Relaxed structures from a DFT study of Ir(cyclo[C(CHCH3)CHCHCHCH])(CO)2 adsorbed on Ir(111)

They can include metastable forms and reference structures, such as a clean host or a free molecule. Learned potentials proposed many of the starting structures, and made any amorphous part.

A slab (C9H8Ir151O2), relaxed in rev-vdW-DF2 with the first 100 atoms held:
170
Lattice="13.643 0 0 -6.8215 11.8152 0 0 0 30" pbc="T T F"
Ir 1.364 0.788 6
Ir 4.093 0.788 6
Ir 6.821 0.788 6
Ir 9.55 0.788 6
Ir 12.279 0.788 6
Ir 0 3.151 6
Ir 2.729 3.151 6
Ir 5.457 3.151 6
Ir 8.186 3.151 6
Ir 10.914 3.151 6
Ir -1.364 5.514 6
Ir 1.364 5.514 6
Ir 4.093 5.514 6
Ir 6.822 5.514 6
Ir 9.55 5.514 6
Ir -2.729 7.877 6
Ir 0 7.877 6
Ir 2.729 7.877 6
Ir 5.457 7.877 6
Ir 8.186 7.877 6
Ir -4.093 10.24 6
Ir -1.364 10.24 6
Ir 1.364 10.24 6
Ir 4.093 10.24 6
Ir 6.822 10.24 6
Ir 0 0 8.228
Ir 2.729 0 8.228
Ir 5.457 0 8.228
Ir 8.186 0 8.228
Ir 10.914 0 8.228
Ir -1.364 2.363 8.228
Ir 1.364 2.363 8.228
Ir 4.093 2.363 8.228
Ir 6.822 2.363 8.228
Ir 9.55 2.363 8.228
Ir -2.729 4.726 8.228
Ir 0 4.726 8.228
Ir 2.729 4.726 8.228
Ir 5.457 4.726 8.228
Ir 8.186 4.726 8.228
Ir -4.093 7.089 8.228
Ir -1.364 7.089 8.228
Ir 1.364 7.089 8.228
Ir 4.093 7.089 8.228
Ir 6.821 7.089 8.228
Ir -5.457 9.452 8.228
Ir -2.729 9.452 8.228
Ir 0 9.452 8.228
Ir 2.729 9.452 8.228
Ir 5.457 9.452 8.228
Ir 0 1.575 10.456
Ir 2.729 1.575 10.456
Ir 5.457 1.575 10.456
Ir 8.186 1.575 10.456
Ir 10.914 1.575 10.456
Ir -1.364 3.938 10.456
Ir 1.364 3.938 10.456
Ir 4.093 3.938 10.456
Ir 6.822 3.938 10.456
Ir 9.55 3.938 10.456
Ir -2.729 6.301 10.456
Ir 0 6.301 10.456
Ir 2.729 6.301 10.456
Ir 5.457 6.301 10.456
Ir 8.186 6.301 10.456
Ir -4.093 8.665 10.456
Ir -1.364 8.665 10.456
Ir 1.364 8.665 10.456
Ir 4.093 8.665 10.456
Ir 6.821 8.665 10.456
Ir -5.457 11.027 10.456
Ir -2.729 11.027 10.456
Ir 0 11.027 10.456
Ir 2.729 11.027 10.456
Ir 5.457 11.027 10.456
Ir 1.364 0.788 12.684
Ir 4.093 0.788 12.684
Ir 6.821 0.788 12.684
Ir 9.55 0.788 12.684
Ir 12.279 0.788 12.684
Ir 0 3.151 12.684
Ir 2.729 3.151 12.684
Ir 5.457 3.151 12.684
Ir 8.186 3.151 12.684
Ir 10.914 3.151 12.684
Ir -1.364 5.514 12.684
Ir 1.364 5.514 12.684
Ir 4.093 5.514 12.684
Ir 6.822 5.514 12.684
Ir 9.55 5.514 12.684
Ir -2.729 7.877 12.684
Ir 0 7.877 12.684
Ir 2.729 7.877 12.684
Ir 5.457 7.877 12.684
Ir 8.186 7.877 12.684
Ir -4.093 10.24 12.684
Ir -1.364 10.24 12.684
Ir 1.364 10.24 12.684
Ir 4.093 10.24 12.684
Ir 6.822 10.24 12.684
Ir 2.731 0.004 14.9
Ir 5.464 0.017 14.916
Ir 8.191 0.025 14.927
Ir 10.912 0.02 14.915
Ir 13.638 0.003 14.894
Ir 1.368 2.367 14.896
Ir 4.102 2.37 14.91
Ir 6.831 2.37 14.93
Ir 9.546 2.366 14.926
Ir 12.264 2.357 14.911
Ir -0.004 4.725 14.904
Ir 2.748 4.716 14.916
Ir 5.465 4.713 14.924
Ir 8.2 4.724 14.895
Ir 10.897 4.714 14.922
Ir -1.366 7.087 14.893
Ir 1.364 7.087 14.894
Ir 4.098 7.08 14.896
Ir 6.823 7.083 14.897
Ir 9.551 7.084 14.899
Ir -5.456 9.451 14.895
Ir -2.727 9.455 14.896
Ir -0.001 9.46 14.895
Ir 2.728 9.458 14.899
Ir 5.455 9.452 14.895
Ir 5.44 1.534 17.107
Ir 0.018 1.564 17.074
Ir 2.697 1.555 17.082
Ir 1.341 3.936 17.072
Ir -1.329 3.962 17.063
Ir 6.809 3.971 17.113
Ir -2.721 6.329 17.083
Ir -0.005 6.311 17.08
Ir 2.713 6.331 17.07
Ir 5.464 6.342 17.082
Ir 8.18 6.317 17.075
Ir -4.096 8.666 17.082
Ir -1.367 8.661 17.084
Ir 1.358 8.664 17.081
Ir 4.092 8.659 17.082
Ir 6.823 8.671 17.084
Ir -5.458 11.02 17.081
Ir -2.738 11.015 17.081
Ir -0.024 11.005 17.081
Ir 2.734 10.975 17.061
Ir 5.476 11.01 17.071
Ir 8.186 1.531 17.209
Ir 10.939 1.565 17.25
Ir 9.546 3.973 17.168
Ir 4.04 3.968 17.271
C 3.938 4.168 19.237
C 10.249 1.18 19.28
C 8.766 1.376 19.308
C 10.86 2.481 19.256
Ir 5.606 2.989 19.278
C 9.782 3.522 19.265
C 8.542 2.79 19.557
H 10.715 0.294 19.713
H 11.852 2.695 19.657
H 8.133 0.635 19.805
H 9.972 4.459 19.797
H 7.57 5.421 19.878
O 3.357 4.698 20.122
C 7.419 3.293 20.351
C 4.93 1.848 20.587
C 7.448 4.762 20.753
H 7.349 2.643 21.239
O 4.521 1.064 21.335
H 6.521 5.052 21.268
H 8.28 4.956 21.454

A slab (C9H8Ir151O2), relaxed in rev-vdW-DF2 with the first 100 atoms held:
170
Lattice="13.643 0 0 -6.8215 11.8152 0 0 0 30" pbc="T T F"
Ir 1.364 0.788 6
Ir 4.093 0.788 6
Ir 6.821 0.788 6
Ir 9.55 0.788 6
Ir 12.279 0.788 6
Ir 0 3.151 6
Ir 2.729 3.151 6
Ir 5.457 3.151 6
Ir 8.186 3.151 6
Ir 10.914 3.151 6
Ir -1.364 5.514 6
Ir 1.364 5.514 6
Ir 4.093 5.514 6
Ir 6.822 5.514 6
Ir 9.55 5.514 6
Ir -2.729 7.877 6
Ir 0 7.877 6
Ir 2.729 7.877 6
Ir 5.457 7.877 6
Ir 8.186 7.877 6
Ir -4.093 10.24 6
Ir -1.364 10.24 6
Ir 1.364 10.24 6
Ir 4.093 10.24 6
Ir 6.822 10.24 6
Ir 0 0 8.228
Ir 2.729 0 8.228
Ir 5.457 0 8.228
Ir 8.186 0 8.228
Ir 10.914 0 8.228
Ir -1.364 2.363 8.228
Ir 1.364 2.363 8.228
Ir 4.093 2.363 8.228
Ir 6.822 2.363 8.228
Ir 9.55 2.363 8.228
Ir -2.729 4.726 8.228
Ir 0 4.726 8.228
Ir 2.729 4.726 8.228
Ir 5.457 4.726 8.228
Ir 8.186 4.726 8.228
Ir -4.093 7.089 8.228
Ir -1.364 7.089 8.228
Ir 1.364 7.089 8.228
Ir 4.093 7.089 8.228
Ir 6.821 7.089 8.228
Ir -5.457 9.452 8.228
Ir -2.729 9.452 8.228
Ir 0 9.452 8.228
Ir 2.729 9.452 8.228
Ir 5.457 9.452 8.228
Ir 0 1.575 10.456
Ir 2.729 1.575 10.456
Ir 5.457 1.575 10.456
Ir 8.186 1.575 10.456
Ir 10.914 1.575 10.456
Ir -1.364 3.938 10.456
Ir 1.364 3.938 10.456
Ir 4.093 3.938 10.456
Ir 6.822 3.938 10.456
Ir 9.55 3.938 10.456
Ir -2.729 6.301 10.456
Ir 0 6.301 10.456
Ir 2.729 6.301 10.456
Ir 5.457 6.301 10.456
Ir 8.186 6.301 10.456
Ir -4.093 8.665 10.456
Ir -1.364 8.665 10.456
Ir 1.364 8.665 10.456
Ir 4.093 8.665 10.456
Ir 6.821 8.665 10.456
Ir -5.457 11.027 10.456
Ir -2.729 11.027 10.456
Ir 0 11.027 10.456
Ir 2.729 11.027 10.456
Ir 5.457 11.027 10.456
Ir 1.364 0.788 12.684
Ir 4.093 0.788 12.684
Ir 6.821 0.788 12.684
Ir 9.55 0.788 12.684
Ir 12.279 0.788 12.684
Ir 0 3.151 12.684
Ir 2.729 3.151 12.684
Ir 5.457 3.151 12.684
Ir 8.186 3.151 12.684
Ir 10.914 3.151 12.684
Ir -1.364 5.514 12.684
Ir 1.364 5.514 12.684
Ir 4.093 5.514 12.684
Ir 6.822 5.514 12.684
Ir 9.55 5.514 12.684
Ir -2.729 7.877 12.684
Ir 0 7.877 12.684
Ir 2.729 7.877 12.684
Ir 5.457 7.877 12.684
Ir 8.186 7.877 12.684
Ir -4.093 10.24 12.684
Ir -1.364 10.24 12.684
Ir 1.364 10.24 12.684
Ir 4.093 10.24 12.684
Ir 6.822 10.24 12.684
Ir 2.732 0 14.894
Ir 5.459 -0.001 14.905
Ir -1.363 2.358 14.899
Ir 1.366 2.363 14.901
Ir 4.093 2.365 14.9
Ir 6.827 2.356 14.902
Ir 9.556 2.353 14.894
Ir -2.722 4.724 14.896
Ir 0.008 4.729 14.898
Ir 2.735 4.731 14.905
Ir 5.452 4.727 14.896
Ir 8.19 4.723 14.896
Ir -4.088 7.088 14.9
Ir -1.351 7.09 14.898
Ir 1.368 7.12 14.94
Ir 4.088 7.092 14.921
Ir 6.821 7.097 14.891
Ir 5.456 9.448 14.901
Ir -5.458 9.452 14.895
Ir -2.719 9.45 14.901
Ir 0.015 9.461 14.916
Ir 1.369 11.799 14.915
Ir 4.072 11.799 14.937
Ir 6.817 11.814 14.902
Ir 2.721 9.453 14.95
Ir 0.007 1.572 17.084
Ir 2.726 1.57 17.085
Ir 5.45 1.584 17.075
Ir 8.192 1.619 17.067
Ir 10.932 1.596 17.085
Ir -1.365 3.937 17.086
Ir 1.363 3.924 17.085
Ir 4.098 3.915 17.08
Ir 6.829 3.932 17.08
Ir 9.564 3.942 17.081
Ir -2.727 6.293 17.084
Ir -0.005 6.278 17.088
Ir 2.701 6.257 17.123
Ir 5.523 6.264 17.093
Ir 8.194 6.297 17.075
Ir -1.408 8.643 17.069
Ir 4.144 8.647 17.123
Ir -4.09 8.663 17.083
Ir 6.853 8.671 17.073
Ir -5.454 11.03 17.086
Ir -2.745 11.028 17.075
Ir 5.483 11.024 17.082
Ir -0.032 11.055 17.11
Ir 1.343 8.636 17.294
Ir 2.763 11.041 17.288
Ir 4.119 6.963 19.245
C 0.416 10.847 19.172
C 0.562 9.371 19.255
C 2.734 10.295 19.348
C 1.803 11.383 19.275
C 1.956 9.013 19.383
H -0.24 8.739 19.644
H 8.829 0.57 19.657
H 3.72 10.37 19.807
H -0.37 11.325 19.766
H 1.614 7.062 20.117
C 2.388 7.84 20.195
C 3.964 5.449 20.336
C 5.387 7.877 20.284
O 6.182 8.439 20.909
O 3.877 4.522 21.021
C 2.592 8.219 21.661
H 3.369 8.987 21.793
H 1.653 8.619 22.085
H 2.88 7.343 22.258

A slab (C9H8Ir151O2), relaxed in rev-vdW-DF2 with the first 100 atoms held:
170
Lattice="13.643 0 0 -6.8215 11.8152 0 0 0 30" pbc="T T F"
Ir 1.364 0.788 6
Ir 4.093 0.788 6
Ir 6.821 0.788 6
Ir 9.55 0.788 6
Ir 12.279 0.788 6
Ir 0 3.151 6
Ir 2.729 3.151 6
Ir 5.457 3.151 6
Ir 8.186 3.151 6
Ir 10.914 3.151 6
Ir -1.364 5.514 6
Ir 1.364 5.514 6
Ir 4.093 5.514 6
Ir 6.822 5.514 6
Ir 9.55 5.514 6
Ir -2.729 7.877 6
Ir 0 7.877 6
Ir 2.729 7.877 6
Ir 5.457 7.877 6
Ir 8.186 7.877 6
Ir -4.093 10.24 6
Ir -1.364 10.24 6
Ir 1.364 10.24 6
Ir 4.093 10.24 6
Ir 6.822 10.24 6
Ir 0 0 8.228
Ir 2.729 0 8.228
Ir 5.457 0 8.228
Ir 8.186 0 8.228
Ir 10.914 0 8.228
Ir -1.364 2.363 8.228
Ir 1.364 2.363 8.228
Ir 4.093 2.363 8.228
Ir 6.822 2.363 8.228
Ir 9.55 2.363 8.228
Ir -2.729 4.726 8.228
Ir 0 4.726 8.228
Ir 2.729 4.726 8.228
Ir 5.457 4.726 8.228
Ir 8.186 4.726 8.228
Ir -4.093 7.089 8.228
Ir -1.364 7.089 8.228
Ir 1.364 7.089 8.228
Ir 4.093 7.089 8.228
Ir 6.821 7.089 8.228
Ir -5.457 9.452 8.228
Ir -2.729 9.452 8.228
Ir 0 9.452 8.228
Ir 2.729 9.452 8.228
Ir 5.457 9.452 8.228
Ir 0 1.575 10.456
Ir 2.729 1.575 10.456
Ir 5.457 1.575 10.456
Ir 8.186 1.575 10.456
Ir 10.914 1.575 10.456
Ir -1.364 3.938 10.456
Ir 1.364 3.938 10.456
Ir 4.093 3.938 10.456
Ir 6.822 3.938 10.456
Ir 9.55 3.938 10.456
Ir -2.729 6.301 10.456
Ir 0 6.301 10.456
Ir 2.729 6.301 10.456
Ir 5.457 6.301 10.456
Ir 8.186 6.301 10.456
Ir -4.093 8.665 10.456
Ir -1.364 8.665 10.456
Ir 1.364 8.665 10.456
Ir 4.093 8.665 10.456
Ir 6.821 8.665 10.456
Ir -5.457 11.027 10.456
Ir -2.729 11.027 10.456
Ir 0 11.027 10.456
Ir 2.729 11.027 10.456
Ir 5.457 11.027 10.456
Ir 1.364 0.788 12.684
Ir 4.093 0.788 12.684
Ir 6.821 0.788 12.684
Ir 9.55 0.788 12.684
Ir 12.279 0.788 12.684
Ir 0 3.151 12.684
Ir 2.729 3.151 12.684
Ir 5.457 3.151 12.684
Ir 8.186 3.151 12.684
Ir 10.914 3.151 12.684
Ir -1.364 5.514 12.684
Ir 1.364 5.514 12.684
Ir 4.093 5.514 12.684
Ir 6.822 5.514 12.684
Ir 9.55 5.514 12.684
Ir -2.729 7.877 12.684
Ir 0 7.877 12.684
Ir 2.729 7.877 12.684
Ir 5.457 7.877 12.684
Ir 8.186 7.877 12.684
Ir -4.093 10.24 12.684
Ir -1.364 10.24 12.684
Ir 1.364 10.24 12.684
Ir 4.093 10.24 12.684
Ir 6.822 10.24 12.684
Ir 0.003 0.003 14.903
Ir 2.737 0.016 14.913
Ir 5.459 0.025 14.926
Ir 1.389 2.347 14.93
Ir 9.549 2.349 14.911
Ir 4.102 2.358 14.924
Ir 6.818 2.353 14.927
Ir 12.279 2.359 14.902
Ir -2.726 4.722 14.892
Ir 0.008 4.72 14.894
Ir 2.739 4.713 14.91
Ir 5.454 4.716 14.906
Ir 8.181 4.722 14.902
Ir -4.093 7.088 14.893
Ir -1.363 7.087 14.891
Ir 1.367 7.087 14.901
Ir 4.091 7.087 14.9
Ir 6.82 7.087 14.895
Ir 0.012 9.448 14.879
Ir -5.454 9.457 14.897
Ir -2.725 9.46 14.899
Ir 2.726 9.469 14.92
Ir 5.453 9.455 14.899
Ir 1.358 11.81 14.904
Ir 4.076 11.802 14.921
Ir -0.014 1.568 17.083
Ir 8.217 1.629 17.089
Ir 10.944 1.595 17.084
Ir -1.369 3.948 17.082
Ir 1.326 3.96 17.062
Ir 4.066 3.98 17.132
Ir 6.862 3.974 17.066
Ir 9.568 3.954 17.081
Ir -2.728 6.302 17.078
Ir -0.01 6.296 17.082
Ir 2.721 6.316 17.078
Ir 5.462 6.323 17.082
Ir 8.191 6.312 17.082
Ir 1.346 8.635 17.075
Ir -4.099 8.653 17.079
Ir -1.365 8.653 17.072
Ir 4.104 8.652 17.076
Ir 6.828 8.662 17.083
Ir -5.478 11.009 17.083
Ir -2.739 10.982 17.063
Ir -0.046 10.968 17.097
Ir 5.467 11.023 17.082
Ir 2.716 1.556 17.289
Ir 5.49 1.573 17.267
Ir 2.746 11.013 17.317
C 5.254 2.705 19.241
C 3.986 3.461 19.188
Ir 7.839 0.271 19.252
C 3.516 1.121 19.349
C 2.911 2.424 19.292
C 2.655 10.776 19.265
C 5.011 1.287 19.387
H 6.183 3.17 19.583
H 1.935 2.653 19.724
H -1.67 10.292 19.651
H 3.029 0.247 19.78
H 3.897 4.368 19.797
C 5.936 0.441 20.22
O 3.104 10.199 20.194
C 8.596 1.362 20.555
C -1.364 10.85 20.55
H -0.579 10.267 21.056
H 6.105 0.992 21.16
H -2.226 10.891 21.243
O 9.058 2.111 21.308

A slab (C9H8Ir151O2), relaxed in rev-vdW-DF2 with the first 100 atoms held:
170
Lattice="13.643 0 0 -6.8215 11.8152 0 0 0 30" pbc="T T F"
Ir 1.364 0.788 6
Ir 4.093 0.788 6
Ir 6.821 0.788 6
Ir 9.55 0.788 6
Ir 12.279 0.788 6
Ir 0 3.151 6
Ir 2.729 3.151 6
Ir 5.457 3.151 6
Ir 8.186 3.151 6
Ir 10.914 3.151 6
Ir -1.364 5.514 6
Ir 1.364 5.514 6
Ir 4.093 5.514 6
Ir 6.822 5.514 6
Ir 9.55 5.514 6
Ir -2.729 7.877 6
Ir 0 7.877 6
Ir 2.729 7.877 6
Ir 5.457 7.877 6
Ir 8.186 7.877 6
Ir -4.093 10.24 6
Ir -1.364 10.24 6
Ir 1.364 10.24 6
Ir 4.093 10.24 6
Ir 6.822 10.24 6
Ir 0 0 8.228
Ir 2.729 0 8.228
Ir 5.457 0 8.228
Ir 8.186 0 8.228
Ir 10.914 0 8.228
Ir -1.364 2.363 8.228
Ir 1.364 2.363 8.228
Ir 4.093 2.363 8.228
Ir 6.822 2.363 8.228
Ir 9.55 2.363 8.228
Ir -2.729 4.726 8.228
Ir 0 4.726 8.228
Ir 2.729 4.726 8.228
Ir 5.457 4.726 8.228
Ir 8.186 4.726 8.228
Ir -4.093 7.089 8.228
Ir -1.364 7.089 8.228
Ir 1.364 7.089 8.228
Ir 4.093 7.089 8.228
Ir 6.821 7.089 8.228
Ir -5.457 9.452 8.228
Ir -2.729 9.452 8.228
Ir 0 9.452 8.228
Ir 2.729 9.452 8.228
Ir 5.457 9.452 8.228
Ir 0 1.575 10.456
Ir 2.729 1.575 10.456
Ir 5.457 1.575 10.456
Ir 8.186 1.575 10.456
Ir 10.914 1.575 10.456
Ir -1.364 3.938 10.456
Ir 1.364 3.938 10.456
Ir 4.093 3.938 10.456
Ir 6.822 3.938 10.456
Ir 9.55 3.938 10.456
Ir -2.729 6.301 10.456
Ir 0 6.301 10.456
Ir 2.729 6.301 10.456
Ir 5.457 6.301 10.456
Ir 8.186 6.301 10.456
Ir -4.093 8.665 10.456
Ir -1.364 8.665 10.456
Ir 1.364 8.665 10.456
Ir 4.093 8.665 10.456
Ir 6.821 8.665 10.456
Ir -5.457 11.027 10.456
Ir -2.729 11.027 10.456
Ir 0 11.027 10.456
Ir 2.729 11.027 10.456
Ir 5.457 11.027 10.456
Ir 1.364 0.788 12.684
Ir 4.093 0.788 12.684
Ir 6.821 0.788 12.684
Ir 9.55 0.788 12.684
Ir 12.279 0.788 12.684
Ir 0 3.151 12.684
Ir 2.729 3.151 12.684
Ir 5.457 3.151 12.684
Ir 8.186 3.151 12.684
Ir 10.914 3.151 12.684
Ir -1.364 5.514 12.684
Ir 1.364 5.514 12.684
Ir 4.093 5.514 12.684
Ir 6.822 5.514 12.684
Ir 9.55 5.514 12.684
Ir -2.729 7.877 12.684
Ir 0 7.877 12.684
Ir 2.729 7.877 12.684
Ir 5.457 7.877 12.684
Ir 8.186 7.877 12.684
Ir -4.093 10.24 12.684
Ir -1.364 10.24 12.684
Ir 1.364 10.24 12.684
Ir 4.093 10.24 12.684
Ir 6.822 10.24 12.684
Ir 2.731 0.002 14.896
Ir 5.46 0.005 14.902
Ir 8.182 0.001 14.898
Ir -1.364 2.361 14.895
Ir 1.374 2.361 14.894
Ir 4.094 2.364 14.9
Ir 6.821 2.39 14.937
Ir 9.543 2.365 14.895
Ir 0.007 4.729 14.893
Ir 2.74 4.728 14.918
Ir 8.173 4.732 14.914
Ir 10.91 4.725 14.902
Ir -4.093 7.088 14.905
Ir -1.36 7.089 14.898
Ir 1.37 7.081 14.903
Ir 4.119 7.07 14.942
Ir 6.824 7.072 14.916
Ir 0.004 9.45 14.901
Ir 2.732 9.443 14.899
Ir 5.457 9.44 14.898
Ir 8.185 9.445 14.9
Ir -2.726 9.451 14.895
Ir 4.092 11.811 14.895
Ir 6.821 11.812 14.899
Ir 5.464 4.734 14.953
Ir 2.719 1.545 17.076
Ir -0.009 1.568 17.078
Ir 5.443 1.554 17.083
Ir 8.196 1.553 17.081
Ir 10.912 1.562 17.081
Ir -1.371 3.937 17.078
Ir 1.303 3.902 17.092
Ir 4.058 3.902 17.12
Ir 9.586 3.913 17.066
Ir -2.715 6.305 17.075
Ir -0.02 6.31 17.076
Ir 2.703 6.341 17.127
Ir 8.223 6.317 17.111
Ir -4.081 8.68 17.078
Ir -1.367 8.669 17.085
Ir 1.356 8.668 17.083
Ir 4.08 8.682 17.088
Ir 6.826 8.714 17.07
Ir -5.458 11.027 17.083
Ir -2.729 11.024 17.087
Ir -0.001 11.022 17.085
Ir 2.726 11.03 17.086
Ir 5.451 11.031 17.084
Ir 6.814 3.903 17.292
Ir 5.447 6.338 17.299
Ir 2.626 4.726 19.243
C 7.829 6.028 19.169
C 7.601 4.559 19.273
C 6.478 6.641 19.256
C 6.194 4.299 19.357
C 5.475 5.615 19.424
H 6.348 7.656 19.634
H 8.366 3.881 19.657
H 5.768 3.409 19.822
H 8.635 6.47 19.766
H 3.699 7.825 19.78
C 2.828 3.182 20.287
C 1.301 5.525 20.301
C 4.255 5.767 20.259
C 3.918 7.194 20.658
O 2.966 2.233 20.933
O 0.456 5.978 20.948
H 4.414 5.16 21.167
H 4.755 7.657 21.21
H 3.04 7.225 21.317

A slab (C9H8Ir151O2), relaxed in rev-vdW-DF2 with the first 100 atoms held:
170
Lattice="13.643 0 0 -6.8215 11.8152 0 0 0 30" pbc="T T F"
Ir 1.364 0.788 6
Ir 4.093 0.788 6
Ir 6.821 0.788 6
Ir 9.55 0.788 6
Ir 12.279 0.788 6
Ir 0 3.151 6
Ir 2.729 3.151 6
Ir 5.457 3.151 6
Ir 8.186 3.151 6
Ir 10.914 3.151 6
Ir -1.364 5.514 6
Ir 1.364 5.514 6
Ir 4.093 5.514 6
Ir 6.822 5.514 6
Ir 9.55 5.514 6
Ir -2.729 7.877 6
Ir 0 7.877 6
Ir 2.729 7.877 6
Ir 5.457 7.877 6
Ir 8.186 7.877 6
Ir -4.093 10.24 6
Ir -1.364 10.24 6
Ir 1.364 10.24 6
Ir 4.093 10.24 6
Ir 6.822 10.24 6
Ir 0 0 8.228
Ir 2.729 0 8.228
Ir 5.457 0 8.228
Ir 8.186 0 8.228
Ir 10.914 0 8.228
Ir -1.364 2.363 8.228
Ir 1.364 2.363 8.228
Ir 4.093 2.363 8.228
Ir 6.822 2.363 8.228
Ir 9.55 2.363 8.228
Ir -2.729 4.726 8.228
Ir 0 4.726 8.228
Ir 2.729 4.726 8.228
Ir 5.457 4.726 8.228
Ir 8.186 4.726 8.228
Ir -4.093 7.089 8.228
Ir -1.364 7.089 8.228
Ir 1.364 7.089 8.228
Ir 4.093 7.089 8.228
Ir 6.821 7.089 8.228
Ir -5.457 9.452 8.228
Ir -2.729 9.452 8.228
Ir 0 9.452 8.228
Ir 2.729 9.452 8.228
Ir 5.457 9.452 8.228
Ir 0 1.575 10.456
Ir 2.729 1.575 10.456
Ir 5.457 1.575 10.456
Ir 8.186 1.575 10.456
Ir 10.914 1.575 10.456
Ir -1.364 3.938 10.456
Ir 1.364 3.938 10.456
Ir 4.093 3.938 10.456
Ir 6.822 3.938 10.456
Ir 9.55 3.938 10.456
Ir -2.729 6.301 10.456
Ir 0 6.301 10.456
Ir 2.729 6.301 10.456
Ir 5.457 6.301 10.456
Ir 8.186 6.301 10.456
Ir -4.093 8.665 10.456
Ir -1.364 8.665 10.456
Ir 1.364 8.665 10.456
Ir 4.093 8.665 10.456
Ir 6.821 8.665 10.456
Ir -5.457 11.027 10.456
Ir -2.729 11.027 10.456
Ir 0 11.027 10.456
Ir 2.729 11.027 10.456
Ir 5.457 11.027 10.456
Ir 1.364 0.788 12.684
Ir 4.093 0.788 12.684
Ir 6.821 0.788 12.684
Ir 9.55 0.788 12.684
Ir 12.279 0.788 12.684
Ir 0 3.151 12.684
Ir 2.729 3.151 12.684
Ir 5.457 3.151 12.684
Ir 8.186 3.151 12.684
Ir 10.914 3.151 12.684
Ir -1.364 5.514 12.684
Ir 1.364 5.514 12.684
Ir 4.093 5.514 12.684
Ir 6.822 5.514 12.684
Ir 9.55 5.514 12.684
Ir -2.729 7.877 12.684
Ir 0 7.877 12.684
Ir 2.729 7.877 12.684
Ir 5.457 7.877 12.684
Ir 8.186 7.877 12.684
Ir -4.093 10.24 12.684
Ir -1.364 10.24 12.684
Ir 1.364 10.24 12.684
Ir 4.093 10.24 12.684
Ir 6.822 10.24 12.684
Ir -1.362 2.369 14.902
Ir 1.363 2.366 14.898
Ir 4.089 2.363 14.894
Ir 6.822 2.361 14.893
Ir 9.554 2.361 14.895
Ir -2.716 4.742 14.919
Ir -0.004 4.75 14.92
Ir 2.722 4.733 14.906
Ir 5.453 4.728 14.891
Ir 8.194 4.726 14.894
Ir -4.077 7.08 14.916
Ir -1.352 7.083 14.931
Ir 1.359 7.088 14.942
Ir 4.079 7.094 14.921
Ir 6.82 7.09 14.894
Ir -5.453 9.446 14.898
Ir -2.721 9.439 14.905
Ir 0.021 9.429 14.94
Ir 2.728 9.435 14.935
Ir 5.438 9.438 14.925
Ir -4.092 11.813 14.889
Ir -1.361 11.809 14.894
Ir 1.367 11.806 14.89
Ir 4.094 11.808 14.891
Ir 6.82 11.81 14.893
Ir 0.001 1.564 17.082
Ir 2.732 1.567 17.08
Ir 5.454 1.577 17.08
Ir 8.178 1.574 17.08
Ir 10.918 1.576 17.083
Ir -1.357 3.904 17.085
Ir 1.36 3.896 17.071
Ir 4.111 3.914 17.07
Ir 6.814 3.928 17.078
Ir 9.527 3.899 17.07
Ir 2.744 6.251 17.108
Ir 5.489 6.278 17.067
Ir 8.153 6.296 17.073
Ir -4.12 8.688 17.08
Ir -1.371 8.742 17.062
Ir 6.834 8.659 17.077
Ir -5.456 11.031 17.079
Ir -2.744 11.044 17.075
Ir 5.47 11.047 17.074
Ir -0.006 11.063 17.077
Ir 2.731 11.079 17.073
Ir 1.341 8.722 17.213
Ir 4.131 8.693 17.184
Ir -2.798 6.238 17.257
Ir 0.053 6.248 17.328
C -2.944 6.055 19.207
C 2.442 6.483 19.164
C 2.662 7.947 19.239
Ir -1.488 7.543 19.265
C 3.975 8.566 19.33
C 0.959 6.268 19.36
C 1.373 8.607 19.394
H 4.742 7.832 19.616
H 3.137 5.845 19.726
H 3.396 10.633 19.748
H 1.328 9.615 19.814
H 0.684 5.337 19.865
C 0.442 7.551 19.966
H 5.117 10.278 19.99
O 10.249 5.469 20.129
C 4.103 9.864 20.099
C -2.199 8.733 20.491
H 0.446 7.572 21.073
O -2.644 9.537 21.197
H 3.919 9.691 21.175
